Relaxed structures: Si/Si0.6875Ge0.1875Sn0.125 on Si0.6875Ge0.3125(001)

Each layer is strained to the substrate's lattice, and an alloy is one quasirandom cell.

Bulk Si0.6875Ge0.1875Sn0.125, strained in its (001) plane (6 Ge, 22 Si and 4 Sn atoms), relaxed in r2SCAN+rVV10:
32
Lattice="7.7782 0 0 0 7.7782 0 0 0 11.367" pbc="T T T"
Si 4.018 3.884 0.627
Si 7.65 3.902 0.605
Ge 7.757 7.752 0.722
Si 3.914 0.002 0.751
Sn 1.914 3.897 2.073
Si 5.868 3.902 2.08
Si 1.949 7.752 2.125
Si 5.829 7.761 2.119
Si 5.959 1.94 3.391
Si 1.796 1.831 3.527
Si 5.833 5.834 3.472
Si 1.954 5.922 3.606
Sn 3.921 2.012 4.855
Si 3.937 5.782 4.858
Si 7.717 1.9 4.953
Ge 7.735 5.872 4.962
Si 7.683 3.861 6.274
Si 4.001 4.016 6.343
Si 7.716 0.023 6.424
Sn 3.926 7.676 6.51
Sn 1.94 3.905 7.783
Ge 5.856 3.911 7.829
Ge 1.803 7.772 7.924
Si 5.962 7.775 7.955
Si 5.85 1.931 9.259
Si 5.871 5.86 9.275
Ge 1.938 1.9 9.392
Ge 1.918 5.885 9.409
Si 3.958 1.909 10.693
Si 7.718 1.95 10.695
Si 7.717 5.821 10.691
Si 3.956 5.868 10.692

A superlattice of the two layers (8 Ge, 82 Si and 6 Sn atoms), relaxed in r2SCAN:
96
Lattice="7.7782 0 0 0 7.7782 0 0 0 33.189" pbc="T T T"
Si 7.748 0.023 0.635
Si 0.003 3.87 0.593
Si 3.882 4.013 0.698
Si 3.914 7.666 0.74
Si 1.92 3.91 1.993
Si 5.855 3.909 1.987
Si 1.92 7.761 1.995
Si 5.856 7.76 2.044
Si 1.946 1.946 3.325
Si 5.831 1.957 3.339
Si 1.908 5.834 3.363
Si 5.867 5.822 3.378
Si 0.002 1.949 4.682
Si 3.886 1.949 4.685
Si 0.002 5.83 4.74
Si 3.885 5.829 4.681
Si 7.777 0.012 6.049
Si 3.885 3.889 6.037
Si 3.888 7.777 6.031
Si 0.002 3.877 6.054
Si 1.946 0.002 7.388
Si 5.83 0.002 7.388
Si 1.946 3.883 7.388
Si 5.83 3.884 7.389
Si 1.945 1.946 8.734
Si 5.831 1.943 8.739
Si 1.942 5.828 8.729
Si 5.835 5.832 8.734
Si 0.003 1.944 10.085
Si 3.884 1.944 10.074
Si 0.003 5.827 10.084
Si 3.885 5.827 10.075
Si 3.876 0 11.408
Si 3.89 3.881 11.423
Si 7.777 3.885 11.444
Si 0.01 7.774 11.426
Si 5.821 7.776 12.732
Si 1.957 3.88 12.781
Si 5.821 3.88 12.786
Si 1.954 7.776 12.785
Si 1.955 1.942 14.143
Si 5.824 1.907 14.108
Si 1.968 5.825 14.125
Si 5.809 5.858 14.091
Si 7.762 5.833 15.392
Si 3.906 1.918 15.497
Si 7.763 1.927 15.452
Si 3.905 5.845 15.504
Si 7.664 3.91 16.699
Si 4.001 3.876 16.809
Ge 0.014 7.733 16.847
Si 3.88 7.776 16.902
Sn 1.89 3.899 18.23
Si 5.888 3.903 18.201
Si 5.837 7.753 18.224
Si 1.944 7.744 18.295
Si 5.972 1.933 19.508
Si 5.84 5.835 19.599
Si 1.785 1.83 19.68
Si 1.951 5.917 19.769
Sn 3.93 2.012 20.98
Si 3.946 5.783 21
Si 7.708 1.897 21.099
Ge 7.729 5.874 21.111
Si 7.678 3.86 22.417
Si 4.007 4.012 22.48
Si 7.711 0.024 22.571
Sn 3.931 7.684 22.654
Sn 1.942 3.906 23.921
Ge 5.857 3.91 23.974
Si 5.966 0 24.106
Ge 1.8 7.776 24.07
Si 5.855 1.936 25.407
Si 5.875 5.859 25.419
Ge 1.933 1.905 25.543
Ge 1.913 5.885 25.557
Si 3.962 1.91 26.83
Si 3.961 5.874 26.829
Si 7.713 1.965 26.859
Si 7.712 5.817 26.851
Si 4.024 3.889 28.118
Si 7.65 3.91 28.163
Ge 7.743 7.756 28.241
Si 3.926 0.006 28.256
Sn 1.953 3.907 29.592
Si 5.834 3.912 29.612
Si 1.956 7.759 29.605
Si 5.821 7.77 29.659
Si 5.931 1.958 30.935
Si 1.833 1.824 31.015
Si 5.802 5.836 31.018
Si 1.984 5.95 31.097
Sn 3.903 1.933 32.449
Si 7.752 1.926 32.416
Ge 7.763 5.856 32.418
Si 3.909 5.86 32.451
